Relaxed surfaces of La2Te3 (Fddd)

Miller indices refer to the conventional cell with roughly a = 13.0 Å, b = 9.2 Å, c = 27.5 Å. A slab's termination, or an adsorbate's site, needn't be the most stable one. Unless it was free, the lattice is the bulk crystal's, which may come from another functional.

A (013) slab (32 La and 48 Te atoms), relaxed in r2SCAN+rVV10:
80
Lattice="12.9032 0 0 0 19.5137 0 0 0 25.5604" pbc="T T F"
Te 11.394 4.894 7.476
Te 7.961 14.651 7.476
Te 1.584 1.767 7.578
Te 4.868 11.523 7.578
Te 8.037 1.505 7.89
Te 4.751 4.735 7.922
Te 8.071 8.373 7.927
Te 11.317 11.261 7.89
Te 1.701 14.492 7.922
Te 11.284 18.13 7.927
La 4.719 1.624 7.979
La 1.604 4.882 8.017
La 11.176 8.009 8.04
Te 1.52 8.141 7.967
La 1.732 11.381 7.979
La 4.848 14.639 8.017
La 8.178 17.766 8.04
Te 4.932 17.898 7.967
La 11.351 1.769 8.063
La 8.004 11.525 8.063
Te 4.838 1.644 11.113
La 8.069 1.684 11.135
La 4.834 4.907 11.077
La 7.998 8.108 11.067
Te 1.614 11.401 11.113
La 11.286 11.441 11.135
La 1.618 14.664 11.077
La 11.356 17.865 11.067
Te 11.292 1.618 11.198
Te 8.048 4.887 11.241
Te 1.58 4.967 11.16
Te 4.79 8.135 11.222
La 1.597 8.193 11.207
Te 11.262 8.187 11.172
Te 8.063 11.375 11.198
Te 11.307 14.644 11.241
Te 4.871 14.724 11.16
Te 1.662 17.892 11.222
Te 8.093 17.944 11.172
La 4.855 17.95 11.207
Te 4.79 4.891 14.338
Te 8.048 8.14 14.319
Te 1.662 14.648 14.338
Te 11.307 17.896 14.319
Te 1.614 1.625 14.448
La 11.286 1.585 14.426
Te 8.063 1.652 14.363
La 1.597 4.833 14.354
Te 11.262 4.839 14.389
Te 1.58 8.059 14.4
La 8.069 11.342 14.426
Te 4.838 11.382 14.448
Te 11.292 11.408 14.363
La 4.855 14.59 14.354
Te 8.093 14.596 14.389
Te 4.871 17.816 14.4
La 7.998 4.918 14.493
La 4.834 8.119 14.484
La 11.356 14.675 14.493
La 1.618 17.876 14.484
La 8.004 1.501 17.497
La 11.176 5.017 17.52
La 1.604 8.144 17.543
La 11.351 11.258 17.497
La 8.178 14.774 17.52
La 4.848 17.901 17.543
La 1.732 1.645 17.581
Te 8.071 4.653 17.633
Te 1.52 4.885 17.594
Te 4.751 8.291 17.638
La 4.719 11.402 17.581
Te 11.284 14.41 17.633
Te 4.932 14.642 17.594
Te 1.701 18.048 17.638
Te 11.317 1.765 17.67
Te 8.037 11.522 17.67
Te 4.868 1.503 17.982
Te 1.584 11.26 17.982
Te 11.394 8.132 18.084
Te 7.961 17.889 18.084

A (100) slab (16 La and 24 Te atoms), relaxed in r2SCAN+rVV10:
40
Lattice="9.2231 0 0 -4.6116 13.7617 0 0 0 25.3359" pbc="T T F"
Te 3.294 1.271 7.432
Te 3.623 5.609 7.432
Te -1.312 10.29 7.772
Te 3.617 10.352 7.772
Te 8.203 1.284 7.851
Te -1.285 5.597 7.851
La 5.703 8.006 7.854
La -3.397 12.637 7.854
La 5.648 3.284 8.032
La 1.27 3.597 8.032
La 3.438 10.263 10.908
La -1.132 10.379 10.908
Te 1.097 8.045 11.048
Te 5.8 8.061 11.001
Te -3.494 12.582 11.001
Te 1.208 12.597 11.048
La 8.1 1.117 11.082
Te 5.803 3.415 11.148
Te 1.114 3.465 11.148
La -1.183 5.764 11.082
Te -1.114 10.296 14.188
Te 3.42 10.346 14.188
Te 3.494 1.18 14.335
Te 8.015 1.165 14.288
Te -1.097 5.716 14.288
Te 3.423 5.701 14.335
La 1.183 7.997 14.254
La 1.123 12.645 14.254
La 1.132 3.383 14.428
La 5.786 3.498 14.428
La -1.27 10.165 17.304
La 3.576 10.478 17.304
La 3.397 1.125 17.482
La 3.52 5.756 17.482
Te 1.285 8.165 17.485
Te 1.02 12.478 17.485
Te 5.606 3.409 17.563
Te 1.312 3.472 17.563
Te 5.6 8.152 17.904
Te -3.294 12.49 17.904

A (001) slab (8 La and 12 Te atoms), relaxed in r2SCAN+rVV10:
20
Lattice="7.9303 0 0 -2.567 7.5034 0 0 0 27.1572" pbc="T T F"
Te 1.895 0.107 7.874
Te 4.752 3.645 7.874
La -0.642 1.876 8.041
La -1.925 5.628 10.027
La 3.323 1.876 10.114
Te 5.967 0.039 10.161
Te 0.68 3.713 10.161
Te 4.696 3.778 12.373
Te -0.616 7.477 12.373
La -0.642 1.876 12.533
La -1.925 5.628 14.624
Te 5.98 0.026 14.784
Te 0.667 3.726 14.784
Te 4.684 3.791 16.996
La 2.04 5.628 17.043
Te -0.604 7.464 16.996
La -0.642 1.876 17.13
La -1.925 5.628 19.116
Te 0.612 3.859 19.283
Te 3.468 7.396 19.283

A (110) slab (24 La and 36 Te atoms), relaxed in r2SCAN+rVV10 with the first 32 atoms held:
60
Lattice="7.9303 0 0 0 27.5234 0 0 0 26.8043" pbc="T T F"
Te 3.293 1.197 11.468
Te 7.256 3.44 11.481
Te 7.243 8.078 11.479
Te 3.278 19.445 11.479
Te 3.291 24.083 11.481
Te 7.258 26.326 11.468
Te 3.369 5.683 11.574
Te 3.356 10.321 11.572
Te 7.319 12.564 11.585
Te 3.354 14.959 11.585
Te 7.321 17.202 11.572
Te 7.334 21.84 11.574
La 4.664 3.361 13.402
La 4.664 8.003 13.402
La 0.699 10.242 13.402
La 4.664 12.639 13.402
La 0.699 14.884 13.402
La 4.664 17.282 13.402
La 0.699 19.52 13.402
La 0.699 24.162 13.402
Te 5.96 5.683 15.23
Te 5.973 10.321 15.233
Te 2.01 12.564 15.22
Te 5.975 14.959 15.22
Te 2.007 17.202 15.233
Te 1.995 21.84 15.23
Te 6.035 1.197 15.336
Te 2.072 3.44 15.323
Te 2.085 8.078 15.326
Te 6.051 19.445 15.326
Te 6.038 24.083 15.323
Te 2.07 26.326 15.336
Te 5.508 8.168 7.666
Te 1.543 19.355 7.666
Te 0.686 1.241 7.855
Te 4.532 3.552 7.856
Te 0.567 23.971 7.856
Te 4.651 26.282 7.855
La 5.93 1.157 9.473
La 1.965 26.367 9.473
La 5.799 5.716 9.596
La 1.833 21.807 9.596
La 1.999 3.318 9.694
La 5.899 10.211 9.724
La 1.933 17.313 9.724
La 5.965 24.206 9.694
La 7.329 3.318 17.11
La 3.43 10.211 17.081
La 7.395 17.313 17.081
La 3.364 24.206 17.11
La 3.53 5.716 17.208
La 7.495 21.807 17.208
La 3.398 1.157 17.332
La 7.363 26.367 17.332
Te 0.712 1.241 18.949
Te 4.796 3.552 18.948
Te 0.831 23.971 18.948
Te 4.678 26.282 18.949
Te 3.82 8.168 19.138
Te 7.785 19.355 19.138

A (113) slab (16 La and 24 Te atoms), relaxed in r2SCAN+rVV10:
40
Lattice="7.9303 0 0 -0.1147 17.7781 0 0 0 25.9589" pbc="T T F"
Te 4.49 7.509 7.134
Te 6.979 2.046 7.754
Te 1.745 12.821 7.897
La 5.625 4.896 8.155
La 2.869 9.892 8.228
La 4.794 0.264 9.217
Te 5.722 15.052 9.177
Te 3.279 3.251 9.332
La 7.177 12.239 9.702
Te 0.312 9.199 9.758
La 0.579 2.083 10.547
Te 1.937 16.98 10.535
La 3.129 13.931 10.563
Te 4.416 10.92 10.764
Te 7.16 5.07 10.854
Te 5.896 0.925 12.068
La 4.525 3.863 12.285
La 1.878 9.79 12.439
Te 0.659 12.776 12.41
Te 3.297 6.849 12.463
Te 1.837 2.652 13.496
Te 4.36 14.502 13.549
La 3.141 17.488 13.52
La 0.609 5.638 13.673
Te 7.168 8.576 13.891
Te 5.905 4.43 15.105
Te 0.603 16.359 15.195
La 4.555 7.418 15.412
Te 3.082 10.299 15.424
La 1.89 13.348 15.396
Te 4.822 0.302 16.201
La 5.773 15.04 16.257
Te 1.855 6.25 16.626
La 0.34 9.236 16.742
Te 7.228 12.227 16.782
La 2.15 17.386 17.73
La 7.439 4.605 17.804
Te 3.275 14.457 18.062
Te 6.085 7.455 18.205
Te 0.644 1.992 18.825

A (112) slab (32 La and 48 Te atoms), relaxed in r2SCAN+rVV10 with the first 32 atoms held:
80
Lattice="7.9303 0 0 -2.7964 31.3487 0 0 0 28.7359" pbc="T T F"
Te 5.96 2.319 12.106
Te 1.895 25.835 12.097
Te -0.611 10.105 12.199
Te 0.687 17.948 12.19
La 0.699 7.196 12.683
La 1.983 15.033 12.683
La 3.266 23.01 12.759
La 4.55 30.847 12.759
Te -2.07 27.938 13.243
Te 2.085 4.376 13.336
Te 3.354 12.208 13.345
Te 4.562 20.096 13.252
La 3.381 1.464 13.831
La 4.664 9.301 13.831
Te 5.973 6.39 14.328
Te 1.893 29.901 14.328
Te -0.609 14.183 14.408
Te 0.674 22.021 14.408
La 0.699 11.272 14.905
La 1.983 19.109 14.905
Te 2.01 8.365 15.39
Te 3.278 16.197 15.4
Te 0.802 0.477 15.483
Te 4.637 23.984 15.493
La 5.948 21.075 15.977
La -0.699 28.912 15.977
La 3.381 5.54 16.053
La 4.664 13.377 16.053
Te 4.676 2.625 16.546
Te 5.975 10.468 16.537
Te -0.596 18.254 16.63
Te 0.672 26.086 16.639
Te 3.294 25.272 7.807
Te 2.025 17.377 7.861
Te 4.79 11.942 8.103
La 3.121 14.451 8.577
La 4.51 22.5 8.552
Te 5.828 19.696 8.708
Te 3.692 3.964 8.801
Te -0.651 27.48 8.929
La 4.575 1.271 9.534
La -0.567 16.943 9.542
La 0.694 24.741 9.494
La 5.765 9.444 9.605
Te 7.166 6.652 9.908
Te 1.931 21.753 10.045
Te 3.242 29.71 10.022
Te 0.49 14.002 10.065
La 3.336 18.75 10.432
La 4.591 26.78 10.371
Te 4.64 15.872 10.959
Te -2.044 23.816 10.995
Te 2.052 0.306 11.095
Te 3.312 8.247 11.092
La 4.705 5.306 11.406
La 0.572 28.743 11.581
La 1.995 23.178 17.155
La 0.659 15.267 17.33
Te 2.051 12.326 17.644
Te 3.311 20.267 17.641
Te 4.611 28.106 17.74
Te 0.724 4.701 17.777
La 2.027 1.823 18.304
La -2.024 25.142 18.365
Te 4.873 6.571 18.671
Te -0.675 22.212 18.714
Te 0.636 30.168 18.691
Te 6.128 13.921 18.828
La -0.401 11.129 19.131
La 5.93 3.63 19.194
La 0.788 19.302 19.202
La 1.873 27.181 19.242
Te 3.218 24.442 19.807
Te 1.672 16.609 19.935
Te 7.465 0.877 20.028
La 2.242 6.122 20.159
La -1.943 29.422 20.183
Te 0.573 8.631 20.633
Te 3.338 3.196 20.875
Te -0.727 26.649 20.928

A (111) slab (16 La and 24 Te atoms), relaxed in r2SCAN+rVV10 with the first 15 atoms held:
40
Lattice="7.9303 0 0 -2.6817 14.2639 0 0 0 30.0537" pbc="T T F"
Te -1.956 12.968 12.559
Te 4.689 0.864 13.162
La 3.381 8.061 13.226
Te 0.802 3.004 13.841
Te 4.676 5.339 14.38
La 2.097 0.282 14.995
Te 0.789 7.479 15.059
Te 4.752 9.64 15.662
La 2.097 4.761 16.215
Te 0.787 11.95 16.292
La 6.062 6.921 16.804
Te 4.754 14.118 16.869
Te 3.393 2.042 17.369
La 2.097 9.234 17.435
La -1.868 11.4 18.025
Te 3.314 9.18 7.935
Te -0.566 11.498 8.48
Te 3.356 13.86 9.072
La 4.573 6.691 9.251
Te 2.024 1.886 9.635
La 0.799 9.096 9.797
La 4.682 11.233 10.072
Te 5.98 4.149 10.246
La 0.673 13.469 10.637
Te 2.006 6.292 10.952
La 7.318 1.404 11.257
Te 5.967 8.44 11.414
La 3.38 3.476 11.904
Te 2.088 10.727 12.102
Te -0.536 4.318 18.123
La 2.142 13.781 18.531
Te 3.426 6.549 18.68
La 0.845 1.717 19.35
Te -0.532 8.677 19.279
Te 3.409 10.995 19.918
La 0.888 5.953 20.32
Te -0.554 13.129 20.501
Te 6.079 0.963 21.109
Te 1.615 3.466 21.79
La 4.76 12.773 21.929

A (012) slab (24 La and 36 Te atoms), relaxed in r2SCAN+rVV10:
60
Lattice="12.9032 0 0 6.4516 16.5666 0 0 0 26.6585" pbc="T T F"
Te 5.014 0.421 7.217
Te 11.031 0.761 7.87
La 7.875 0.598 8.109
Te 14.512 14.143 8.547
Te 8.007 14.145 8.587
La 11.309 14.304 8.644
La 17.646 14.307 8.667
Te 7.87 7.88 9.172
Te 4.893 11.159 9.337
Te 11.242 11.174 9.252
La 8.141 11.025 9.413
Te 14.561 7.836 9.884
La 4.788 7.986 9.882
Te 4.898 4.854 10.124
Te 11.304 4.836 10.477
La 14.652 4.784 10.501
La 8.021 5.111 10.59
La 11.27 1.656 10.916
Te 8.019 1.898 10.98
Te 1.584 1.62 11.116
La 8.072 15.023 11.717
Te 17.749 15.009 11.718
Te 11.283 14.941 11.77
La 11.348 11.75 12.333
Te 8.078 11.842 12.442
Te 14.561 11.779 12.532
La 4.845 11.879 12.486
Te 4.855 8.644 12.967
La 14.489 8.585 12.953
Te 11.263 8.608 13.088
Te 14.544 5.391 13.57
Te 8.048 5.355 13.692
La 11.317 5.415 13.705
Te 11.245 2.22 14.127
La 8.059 2.12 14.172
Te 4.826 2.157 14.217
La 1.555 2.249 14.325
La 11.283 15.542 14.941
Te 8.072 15.624 14.888
Te 14.509 15.557 14.941
Te 11.319 12.379 15.542
Te 4.884 12.101 15.678
La 14.537 12.343 15.743
La 4.883 8.888 16.068
La 11.155 9.215 16.157
Te 14.503 9.163 16.181
Te 8.005 9.145 16.535
La 8.116 6.013 16.777
Te 11.246 6.163 16.774
La 4.762 2.974 17.245
Te 8.01 2.84 17.322
Te 1.661 2.825 17.407
Te 5.033 6.119 17.486
La 8.046 16.262 18.014
La 14.612 16.259 17.992
Te 11.348 16.421 18.071
Te 17.746 16.423 18.112
La 17.932 13.401 18.55
Te 14.775 13.238 18.789
Te 7.89 13.578 19.441

A (313) slab (24 La and 36 Te atoms), relaxed in r2SCAN+rVV10:
60
Lattice="15.1989 0 0 -2.7386 15.0174 0 0 0 25.5809" pbc="T T F"
Te 2.38 13.63 7.459
Te 8.519 3.578 7.67
Te 12.735 8.115 7.786
Te 0.746 1.606 7.922
La 10.838 5.643 8.029
La 6.965 0.847 8.181
Te 4.864 5.87 8.709
Te 9.706 11.829 8.699
La 2.985 3.363 9.004
La 11.707 14.229 9.103
Te 12.891 4.207 9.749
La -0.398 6.733 9.725
Te 1.744 9.158 9.654
La 3.571 11.934 9.72
Te 5.898 14.088 9.875
La 11.368 9.652 10.248
La 7.233 4.572 10.44
Te 9.396 7.005 10.434
Te 5.261 1.95 10.625
Te -1.692 12.13 10.566
La 3.918 7.4 11.316
Te 5.709 10.078 11.345
Te 1.72 4.907 11.408
La 7.996 12.388 11.359
Te 10.054 14.977 11.614
Te 13.397 7.927 12.222
La 11.436 5.318 12.323
La 0.335 10.343 12.273
Te 9.329 2.909 12.392
Te 2.328 12.858 12.476
Te 10.133 10.656 13.105
Te 5.87 5.588 13.189
La 3.763 3.179 13.258
La 12.125 13.171 13.308
Te 1.802 0.569 13.359
Te 2.407 8.537 13.967
Te 13.479 3.59 14.173
La 4.464 11.126 14.222
Te 6.751 13.437 14.236
La 11.281 1.096 14.265
Te 9.938 6.547 14.956
Te -1.047 11.384 15.015
Te 5.803 1.492 15.147
La 7.966 3.924 15.141
La 1.093 13.863 15.333
Te 6.563 9.426 15.706
Te 2.307 4.289 15.832
La 0.398 1.764 15.856
La 8.889 11.58 15.861
Te 10.716 14.356 15.927
La 0.753 9.285 16.478
La 12.214 5.134 16.577
Te 10.335 2.627 16.871
Te 2.755 11.685 16.882
La 8.234 7.65 17.4
La 4.361 2.854 17.552
Te -0.746 6.89 17.659
Te 2.464 0.382 17.795
Te 6.68 4.919 17.911
Te 10.081 9.885 18.122

A (012) slab (24 La and 36 Te atoms), relaxed in r2SCAN+rVV10:
60
Lattice="12.9032 0 0 6.4516 16.5666 0 0 0 27.044" pbc="T T F"
Te 17.467 12.341 7.796
La 14.519 12.319 8.141
Te 7.897 9.185 8.465
Te 14.436 9.366 8.467
La 4.789 9.144 8.579
Te 4.877 5.988 8.674
Te 11.187 5.92 9.133
Te 8.021 2.924 9.278
La 8.021 6.124 9.25
Te 1.579 2.783 9.67
La 11.135 2.896 9.806
La 4.915 3.055 9.799
Te 11.316 16.468 10.255
Te 17.851 16.3 10.444
La 8.193 16.218 10.475
Te 8.053 13.112 10.763
La 17.851 13.123 10.928
Te 14.538 13.056 11.064
La 8.132 10.037 11.51
La 14.535 9.821 11.638
Te 4.864 9.949 11.609
Te 11.341 9.905 11.669
La 11.281 6.715 12.182
Te 14.534 6.71 12.28
Te 8.075 6.854 12.3
La 1.648 3.563 12.796
Te 4.861 3.525 12.908
Te 11.329 3.512 12.872
La 4.955 0.321 13.391
Te 8.169 0.297 13.518
Te 1.717 0.406 13.527
La 11.407 0.383 13.656
Te 17.763 13.745 14.139
La 14.552 13.706 14.247
Te 11.33 13.758 14.172
Te 8.075 10.415 14.741
Te 14.532 10.559 14.763
La 11.28 10.554 14.862
Te 4.861 7.319 15.434
Te 11.339 7.363 15.374
La 14.533 7.447 15.405
La 8.129 7.231 15.531
Te 14.537 4.213 15.978
La 4.948 4.147 16.118
Te 8.054 4.157 16.283
Te 4.942 0.97 16.604
La 8.189 1.051 16.569
Te 11.313 0.803 16.792
La 17.816 14.216 17.248
La 11.134 14.373 17.238
Te 14.479 14.487 17.375
La 8.018 11.144 17.79
Te 8.018 14.344 17.767
Te 11.182 11.349 17.911
Te 4.873 11.282 18.368
La 4.784 8.127 18.464
Te 14.43 7.903 18.575
Te 7.89 8.083 18.577
La 14.515 4.949 18.902
Te 4.56 4.93 19.249
